Relaxed crystal structures

RbZnScSe3 (Cmcm), relaxed in r2SCAN:
{"group": "Cmcm", "cell": {"a": 3.991, "b": 15.32, "c": 10.516}, "sites": [["Rb", "4c", 0, 0.2541, 0.25], ["Zn", "4c", 0, 0.5372, 0.25], ["Sc", "4a", 0, 0, 0], ["Se", "4c", 0, 0.9402, 0.25], ["Se", "8f", 0, 0.3828, 0.5523]]}

CdZn4Se5 (I-4m2), relaxed in r2SCAN:
{"group": "I-4m2", "cell": {"a": 4.059, "c": 28.982}, "sites": [["Cd", "2a", 0, 0, 0], ["Zn", "4e", 0, 0, 0.2019], ["Zn", "4e", 0, 0, 0.3944], ["Se", "2c", 0, 0.5, 0.25], ["Se", "4f", 0, 0.5, 0.0577], ["Se", "4f", 0, 0.5, 0.6538]]}

CdZn4Se5 (I-4), relaxed in r2SCAN:
{"group": "I-4", "cell": {"a": 9.091, "c": 5.764}, "sites": [["Cd", "2a", 0, 0, 0], ["Zn", "8g", 0.4008, 0.196, 0.0007], ["Se", "2c", 0, 0.5, 0.25], ["Se", "8g", 0.2099, 0.1066, 0.2672]]}
